Relaxed surfaces of P4S3 (Pnma)

Miller indices refer to the conventional cell with roughly a = 10.7 Å, b = 9.9 Å, c = 14.3 Å. A slab's termination, or an adsorbate's site, needn't be the most stable one. Unless it was free, the lattice is the bulk crystal's, which may come from another functional.

A (112) slab (96 P and 72 S atoms), relaxed in r2SCAN+rVV10:
168
Lattice="14.1569 0 0 -1.2275 19.6873 0 0 0 28.4816" pbc="T T F"
S 12.064 0.851 6.816
P 7.06 6.416 7.113
P 0.878 14.567 7.329
S 2.942 9.963 7.598
P 12.991 15.423 7.707
P 2.179 4.166 7.806
P 7.566 4.324 7.753
P 11.077 2.315 7.942
P 10.577 18.793 7.97
S 5.324 1.302 8.104
S 1.632 6.17 8.067
P 11.459 8.692 8.141
S 13.504 9.201 8.147
P 3.271 19.051 8.246
P 5.586 5.221 8.305
S 8.485 18.891 8.266
P -0.641 13.383 8.467
P 8.182 13.411 8.506
S 7.999 7.604 8.558
P 4.468 8.906 8.598
S 6.98 15.117 8.659
P 2.653 11.642 8.82
S 2.06 15.426 8.826
S 5.859 10.478 8.861
P 9.436 1.157 8.962
P 0.653 3.039 8.997
S 10.667 10.46 8.985
S 4.865 18.086 9.237
S -0.862 16.655 9.378
S 8.728 4.611 9.473
P 10.084 14.013 9.54
P 4.69 11.999 9.702
S 13.59 4.55 9.784
S 11.22 19.534 9.845
P 2.666 3.477 9.882
S 11.404 7.457 9.857
S 1.977 19.341 9.892
P 0.771 6.175 10.001
P 11.34 1.611 10.059
P 5.929 1.699 10.075
P -0.335 9.848 10.116
S 9.703 15.98 10.148
S 5.882 5.896 10.264
P 7.938 6.39 10.291
P 0.689 15.674 10.421
S 3.632 8.868 10.541
S -0.125 13.722 10.469
P 7.615 15.981 10.48
P 8.537 12.822 10.644
P 11.84 10.731 10.702
P 3.139 10.88 10.868
P 5.247 19.356 10.864
S 2.314 5.187 11.049
P 4.463 0.55 11.312
P 12.356 8.631 11.305
S 7.5 14.277 11.733
S 4.209 15.498 11.782
P 0.557 1.446 12.179
P 8.494 9.57 12.235
S 10.636 4.945 12.509
P 6.473 10.452 12.646
P 8.571 18.897 12.694
P -0.229 19.007 12.755
P 3.235 16.962 12.916
S 9.271 1.209 13.04
P 4.098 13.783 13.016
P 5.004 3.745 13.139
P 11.026 14.088 13.142
S 11.87 16.029 13.097
S 7.075 4.172 13.155
P 13.208 0.267 13.353
P 1.583 8.39 13.445
P 6.98 8.395 13.385
S 2.022 13.823 13.425
P 12.187 3.908 13.497
S 1.545 2.568 13.646
P 10.312 6.614 13.743
S 0.423 10.121 13.661
S 9.712 10.405 13.722
S 13.542 5.513 13.759
P 7.053 17.739 13.86
S 4.283 5.529 14.01
P 1.704 15.789 14.069
S 12.579 13.078 14.152
S 6.815 11.661 14.33
P 3.533 8.95 14.413
S 0.955 19.21 14.472
P 12.342 7 14.622
P 9.082 18.125 14.738
S 5.853 19.226 14.722
S 4.92 2.484 14.836
S 9.682 14.334 14.759
S 4.814 14.618 14.821
P 8.435 1.143 14.985
P 3.654 16.349 15.036
P 7.414 4.784 15.129
S 3.216 10.916 15.057
P 12.414 16.345 15.096
S 13.546 0.88 15.326
P 1.461 1.307 15.343
P 8.368 10.651 15.34
S 11.351 3.842 15.441
S 7.524 8.71 15.385
P 1.139 10.956 15.466
P 2.002 7.777 15.566
P 5.466 5.732 15.727
P 10.823 5.842 15.787
P 12.921 14.287 15.836
S 9.985 0.107 15.973
P 10.9 15.169 16.247
P 5.908 3.605 16.302
S 1.028 9.241 16.699
S 11.894 10.462 16.749
P 2.002 4.502 17.169
P 7.039 16.108 17.177
S 2.923 19.552 17.432
P -0.01 5.383 17.617
P 2.098 13.859 17.613
P 10.857 11.917 17.837
P 7.554 14.008 17.779
S 1.605 15.871 17.941
P 11.78 8.758 18.002
S 5.363 11.017 18.013
P 4.548 9.065 18.06
P 11.456 18.349 18.191
S -0.644 18.843 18.218
S 9.691 8.759 18.333
P 0.535 3.353 18.407
P 9.281 3.441 18.422
P 5.572 14.891 18.366
P 4.466 18.564 18.481
P 3.799 1.575 18.599
S 8.174 5.205 18.636
S 3.261 5.398 18.59
S 7.99 17.282 18.624
S 7.031 0.502 18.698
P 0.548 12.74 18.779
P 9.311 10.726 18.942
S 11.894 0.441 19.009
S 6.099 8.084 19.103
S 0.372 6.653 19.245
P 5.812 2.013 19.484
P 11.185 3.895 19.52
S 8.727 14.279 19.497
S -0.622 14.262 19.621
S 3.178 9.313 19.655
P 2.584 13.097 19.661
S 12.414 9.622 19.823
P 0.77 15.833 19.884
S 11.395 17.135 19.923
P 11.213 11.328 19.976
P 5.878 11.356 20.015
P 1.966 5.688 20.236
S 10.909 5.848 20.215
P -0.348 19.518 20.177
S 5.891 15.538 20.335
P 7.936 16.047 20.341
S 1.141 3.75 20.377
S 3.605 18.569 20.415
P 9.545 2.736 20.54
P 8.817 5.946 20.511
P 13.056 0.727 20.728
P 4.286 0.886 20.676
P 6.404 9.316 20.775
S 2.295 14.776 20.884
P 4.359 10.172 21.152
P 12.334 18.323 21.368
S 8.557 4.201 21.666

A (110) slab (64 P and 48 S atoms), relaxed in r2SCAN+rVV10 with the first 58 atoms held:
112
Lattice="13.736 0 0 0 14.1569 0 0 0 29.9302" pbc="T T F"
P 10.342 4.34 11.521
S 4.918 6.034 11.485
P 10.42 13.141 11.459
P 13.318 5.728 11.765
S 6.474 3.24 11.869
P 13.66 12.688 11.873
S 13.342 0.606 12.148
P 6.792 5.315 12.144
P 6.45 12.275 12.252
S 11.786 11.969 12.533
P 3.474 13.663 12.496
P 3.552 4.862 12.558
S 11.989 7.069 12.726
P 4.639 2.913 12.822
P 9.097 9.726 13.066
S 13.304 4.173 13.191
P 10.342 5.851 13.169
S 7.262 8.748 13.309
P 11.255 3.828 13.506
S 5.121 13.116 13.671
S 8.615 1.041 13.872
P 2.482 10.329 14.037
S 6.474 5.409 14.234
P 3.394 8.306 14.374
S 0.432 9.984 14.352
P 4.639 4.431 14.477
P 9.097 11.244 14.721
S 1.747 7.088 14.817
P 10.262 0.494 15.047
S 1.95 2.188 15.011
P 10.184 9.294 14.985
P 7.286 1.882 15.291
P 6.944 8.842 15.399
S 0.394 13.551 15.395
P 0.076 1.468 15.67
S 7.262 10.917 15.674
P 0.418 8.429 15.778
P 3.394 9.817 16.022
P 3.316 1.016 16.084
S 8.818 8.123 16.058
S 8.615 3.223 16.252
P 2.229 13.224 16.348
P 11.507 5.88 16.591
S 7.3 0.326 16.717
P 10.262 2.005 16.695
S 13.342 4.902 16.835
P 9.35 14.139 17.032
S 1.747 9.27 17.197
S 11.989 11.352 17.398
P 4.387 6.482 17.562
S 0.394 1.563 17.76
P 3.474 4.46 17.9
S 6.436 6.138 17.878
P 2.229 0.585 18.003
P 11.507 7.398 18.247
S 5.121 3.242 18.343
P 10.42 5.448 18.51
P 10.342 10.804 18.573
S 8.581 8.713 6.85
P 2.654 3.84 7.039
S 0.59 3.593 7.311
P 3.465 1.77 7.37
S 1.76 0.631 7.783
S 2.149 9.867 7.939
P 10.184 8.024 8.01
S 0.403 7.175 8.211
P 7.328 9.639 8.273
P 0.211 9.253 8.512
P 0.483 2.029 8.722
P 3.51 3.272 9.027
P 3.389 8.595 9.046
P 2.173 6.713 9.236
S 8.754 10.861 9.241
P 11.497 13.582 9.542
S 7.221 8.076 9.689
P 10.307 9.518 9.679
S 13.329 12.602 9.782
P 9.234 7.579 9.998
S 1.821 2.791 10.17
S 11.989 4.888 10.346
P 4.391 0.004 10.513
S 0.444 9.294 10.62
S 6.439 13.822 10.821
P 2.203 8.204 10.912
P 3.473 12.138 10.856
P 11.503 0.932 11.201
S 5.121 10.925 11.308
S 4.943 12.536 18.7
P 13.328 12.161 18.82
P 13.653 4.992 18.928
S 6.388 9.661 18.972
S 13.337 7.057 19.221
P 6.442 4.583 19.307
P 6.784 11.707 19.323
P 3.475 5.979 19.544
S 11.781 4.27 19.581
P 3.534 11.375 19.727
S 12.019 13.523 19.768
P 4.537 9.377 19.91
P 9.069 2.044 20.184
S 13.297 10.606 20.244
P 10.355 12.332 20.212
S 7.243 1.047 20.402
P 11.245 10.294 20.555
S 5.114 5.425 20.721
S 6.477 11.73 21.415
P 4.6 10.823 21.624
P 9.053 3.539 21.858
P 10.146 1.59 22.099
P 6.914 1.116 22.49
S 7.221 3.179 22.808
S 8.786 0.397 23.151

A (011) slab (64 P and 48 S atoms), relaxed in r2SCAN+rVV10 with the first 60 atoms held:
112
Lattice="10.4354 0 0 0 16.7391 0 0 0 30.7586" pbc="T T F"
S 5.917 3.723 11.51
P 7.646 7.265 11.484
S 9.736 12.092 11.51
P 8.007 15.635 11.484
P 10.235 1.305 11.793
P 5.418 9.674 11.793
S 3.468 1.721 12.084
P 5.578 1.71 12.076
S 1.75 10.091 12.084
P 10.075 10.08 12.076
S 8.892 0.127 12.928
P 4.72 4.791 12.859
P 9.937 4.857 12.905
S 6.761 8.496 12.928
P 0.498 13.16 12.859
P 5.716 13.226 12.905
P 3.001 3.403 13.255
P 2.217 11.773 13.255
S 0.7 6.492 13.439
S 4.518 14.862 13.439
S 5.917 1.877 14.159
S 9.736 10.247 14.159
P 8.219 4.966 14.344
P 7.434 13.336 14.344
P 4.72 3.513 14.694
P 9.937 3.579 14.74
S 3.674 8.243 14.67
P 0.498 11.882 14.694
P 5.716 11.948 14.74
S 1.543 16.613 14.67
S 8.686 6.648 15.515
P 0.36 6.659 15.523
P 4.858 15.029 15.523
S 6.967 15.018 15.515
P 5.017 7.065 15.805
P 0.2 15.435 15.805
P 2.428 1.104 16.114
S 0.7 4.647 16.088
P 2.789 9.474 16.114
S 4.518 13.016 16.088
S 9.66 0.233 16.876
S 5.993 8.603 16.876
S 3.674 6.409 17.304
S 1.543 14.779 17.304
P 7.646 3.082 17.491
P 8.007 11.451 17.491
P 0.814 1.354 17.657
P 4.404 9.724 17.657
P 6.031 1.548 17.792
P 9.622 9.918 17.792
P 2.789 8.19 17.957
P 2.428 16.559 17.957
S 6.761 4.863 18.145
S 8.892 13.232 18.145
S 4.442 2.669 18.572
S 0.775 11.038 18.572
P 7.646 1.798 19.335
P 8.007 10.168 19.335
S 9.736 6.625 19.36
S 5.917 14.994 19.36
S 1.536 5.336 6.728
S 3.682 13.705 6.728
P 0.299 4.058 7.859
P 4.919 12.428 7.859
P 2.374 6.591 8.18
P 2.844 14.961 8.18
S 9.677 5.515 8.97
S 5.976 13.884 8.97
S 1.692 3.453 9.328
S 3.525 11.823 9.328
P 7.99 0.187 9.649
P 7.663 8.557 9.649
P 0.772 6.714 9.752
P 4.446 15.084 9.752
P 6.043 7.026 9.931
P 9.61 15.396 9.931
P 2.474 5.274 10.002
P 2.744 13.643 10.002
S 8.885 1.964 10.302
S 6.768 10.334 10.302
S 4.451 8.145 10.706
S 0.766 16.515 10.706
P 5.417 4.202 19.643
P 10.236 12.571 19.643
S 1.725 4.59 19.916
P 10.05 4.607 19.92
S 3.493 12.959 19.916
P 5.603 12.977 19.92
P 0.523 7.678 20.702
P 4.695 16.047 20.702
S 6.738 3.018 20.783
P 5.678 7.745 20.777
S 8.915 11.388 20.783
P 9.975 16.115 20.777
P 2.219 6.264 21.081
P 2.998 14.633 21.081
S 0.728 1.047 21.226
S 4.489 9.417 21.226
S 9.721 4.784 22.003
S 5.932 13.153 22.003
P 7.375 7.912 22.227
P 8.278 16.282 22.227
P 0.511 6.394 22.537
P 4.707 14.764 22.537
P 5.639 6.553 22.671
P 10.014 14.923 22.671
P 0.404 1.306 23.298
S 8.73 1.276 23.315
S 6.923 9.646 23.315
P 4.814 9.676 23.298
S 4.441 7.703 23.95
S 0.777 16.073 23.95

A (102) slab (64 P and 48 S atoms), relaxed in r2SCAN+rVV10:
112
Lattice="9.5666 0 0 0 24.9854 0 0 0 24.8109" pbc="T T F"
P 2.392 10.784 6.732
P 2.392 23.964 6.818
P 1.271 5.563 7.004
P 3.512 5.563 7.004
P 2.392 18.353 7.248
S 2.392 16.264 7.358
S 0.778 9.762 7.631
S 4.005 9.762 7.631
S 0.778 3.635 7.651
S 4.006 3.635 7.651
S 2.392 22.11 7.825
S 0.777 24.885 7.814
S 4.006 24.885 7.814
S 2.392 12.525 7.921
P 2.392 6.432 8.739
P 2.392 3.139 8.928
S 5.574 14.119 8.866
S 8.775 14.119 8.866
S 7.175 1.445 9.045
P 7.175 19.718 9.038
P 1.27 18.979 9.092
P 3.513 18.979 9.092
P 6.055 6.805 9.202
P 8.295 6.805 9.202
P 7.175 8.749 9.242
P 7.175 15.431 9.293
P 6.057 21.639 9.344
P 8.293 21.639 9.344
P 2.392 15.901 9.44
P 1.274 9.824 9.669
P 3.509 9.824 9.669
P 2.392 22.67 9.847
P 1.269 24.616 9.834
P 3.514 24.616 9.834
P 2.392 11.758 9.875
P 6.05 12.416 9.986
P 8.3 12.416 9.986
S 0.788 17.16 10.008
S 3.995 17.16 10.008
P 7.175 3.246 10.143
S 2.392 4.868 10.138
P 7.175 24.962 10.544
S 7.175 18.856 10.953
S 5.569 6.478 11.212
S 8.781 6.478 11.212
S 7.175 9.271 11.27
S 7.175 15.3 11.408
S 5.562 21.604 11.378
S 8.788 21.604 11.378
S 5.562 2.84 11.451
S 8.788 2.84 11.451
P 7.175 13.236 11.749
P 6.055 0.954 12.222
P 8.295 0.954 12.222
P 7.175 7.394 12.239
P 7.175 20.535 12.232
P 2.392 7.709 12.572
P 1.271 14.149 12.589
P 3.512 14.149 12.589
P 2.392 19.553 12.578
P 2.392 1.867 13.062
S 0.778 12.264 13.359
S 4.005 12.264 13.359
S 0.779 18.485 13.433
S 4.004 18.485 13.433
S 2.392 24.788 13.403
S 2.392 5.832 13.541
S 0.786 8.625 13.599
S 3.998 8.625 13.599
S 2.392 21.232 13.858
P 2.392 15.127 14.267
S 7.175 10.235 14.673
P 2.392 11.857 14.667
P 1.267 2.687 14.825
P 3.517 2.687 14.825
S 5.572 22.928 14.803
S 8.778 22.928 14.803
P 7.175 3.345 14.936
P 6.053 15.473 14.977
P 8.297 15.473 14.977
P 7.175 17.418 14.964
P 6.058 5.279 15.142
P 8.292 5.279 15.142
P 7.175 24.187 15.371
P 1.274 18.45 15.467
P 3.51 18.45 15.467
P 2.392 24.658 15.518
P 2.392 6.355 15.569
P 1.272 8.298 15.609
P 3.511 8.298 15.609
P 6.053 21.11 15.719
P 8.297 21.11 15.719
S 2.392 13.658 15.766
P 2.392 20.37 15.773
S 0.791 0.984 15.944
S 3.992 0.984 15.944
P 7.175 11.965 15.883
P 7.175 8.671 16.072
S 7.175 2.578 16.89
S 5.561 15.204 16.997
S 8.789 15.204 16.997
S 7.175 17.978 16.986
S 5.562 5.341 17.18
S 8.788 5.341 17.18
S 5.561 11.468 17.16
S 8.789 11.468 17.16
S 7.175 23.824 17.453
P 7.175 21.735 17.563
P 6.055 9.54 17.807
P 8.295 9.54 17.807
P 7.175 16.124 17.993
P 7.175 4.319 18.078

A (012) slab (64 P and 48 S atoms), relaxed in r2SCAN+rVV10:
112
Lattice="10.4354 0 0 0 23.5533 0 0 0 27.396" pbc="T T F"
P 6.026 23.438 6.734
P 7.571 1.498 6.981
P 5.607 17.656 7.021
S 3.502 17.769 7.047
S 6.062 19.714 7.127
S 4.39 0.605 7.821
S 6.603 2.911 8.187
P 7.638 23.225 8.278
S 1.479 15.107 8.716
P 3.124 18.999 8.702
P 4.916 20.356 8.762
P 9.972 20.419 8.877
S 5.946 17.121 9.033
P 5.307 1.725 9.357
P 0.256 13.529 9.39
P 9.599 7.749 9.495
P 7.956 9.258 9.754
S 1.695 2.01 9.915
S 0.729 21.792 9.912
S 6.707 0.292 10.045
P 10.023 1.966 9.969
S 9.644 4.043 10.027
P 4.828 18.554 10.085
P 9.983 18.607 10.193
P 8.261 20.043 10.277
S 0.768 8.582 10.548
P 2.313 15.844 10.493
S 1.662 12.499 10.587
S 8.847 10.741 10.932
S 9.626 14.545 10.909
P 8.03 7.444 11.068
P 2.186 3.28 11.512
P 0.441 4.699 11.591
P 5.767 4.696 11.643
S 3.693 23.03 11.725
P 2.433 14.018 11.802
S 0.743 19.185 11.814
P 0.398 21.269 11.939
S 8.722 21.252 11.93
S 9.749 1.508 12.016
P 0.718 15.451 12.023
P 10.244 9.655 12.093
P 5.967 15.652 12.38
P 5.017 21.525 12.398
S 4.553 6.125 12.578
P 7.612 17.171 12.573
S 3.507 9.901 12.704
S 8.946 8.148 12.813
P 5.616 9.864 12.766
S 5.982 11.945 12.813
P 0.519 2.936 12.968
P 5.695 2.94 13.026
P 7.432 4.362 13.106
P 2.838 0.185 13.5
S 4.403 16.485 13.497
S 3.669 20.439 13.614
S 6.766 18.657 13.782
P 7.597 15.358 13.896
S 6.032 22.611 13.899
P 3.004 11.181 14.29
P 4.741 12.603 14.37
P 9.916 12.606 14.428
S 4.454 3.597 14.583
P 4.819 5.679 14.63
S 1.489 7.395 14.583
S 6.928 5.642 14.692
S 5.883 9.418 14.818
P 2.824 21.925 14.823
P 5.418 17.571 14.998
P 4.468 23.444 15.016
P 0.191 5.888 15.303
P 9.718 0.092 15.373
S 0.686 14.035 15.38
S 1.713 17.844 15.466
P 10.038 17.827 15.457
P 8.003 1.524 15.594
S 9.692 19.911 15.582
S 6.742 16.066 15.671
P 4.668 10.846 15.753
P 9.994 10.844 15.805
P 8.249 12.263 15.884
P 2.406 8.099 16.328
S 0.809 0.997 16.487
S 1.588 4.801 16.464
S 8.773 3.044 16.809
S 9.667 6.961 16.848
P 8.122 23.252 16.903
P 2.175 19.053 17.119
P 0.452 20.489 17.203
P 5.607 20.542 17.311
S 0.792 11.5 17.369
P 0.413 13.577 17.427
S 3.728 15.25 17.351
S 8.741 13.532 17.481
S 9.706 17.304 17.484
P 2.48 6.285 17.642
P 0.837 7.793 17.901
P 10.179 2.013 18.006
P 5.128 13.818 18.039
S 4.489 21.975 18.363
P 0.464 18.677 18.519
P 5.52 18.74 18.634
S 8.956 0.435 18.68
P 7.311 20.097 18.694
P 2.798 15.871 19.118
S 3.832 12.631 19.209
S 6.046 14.938 19.575
S 4.373 19.382 20.269
S 6.933 21.327 20.349
P 2.864 14.045 20.415
P 4.828 21.44 20.375
P 4.41 15.658 20.662
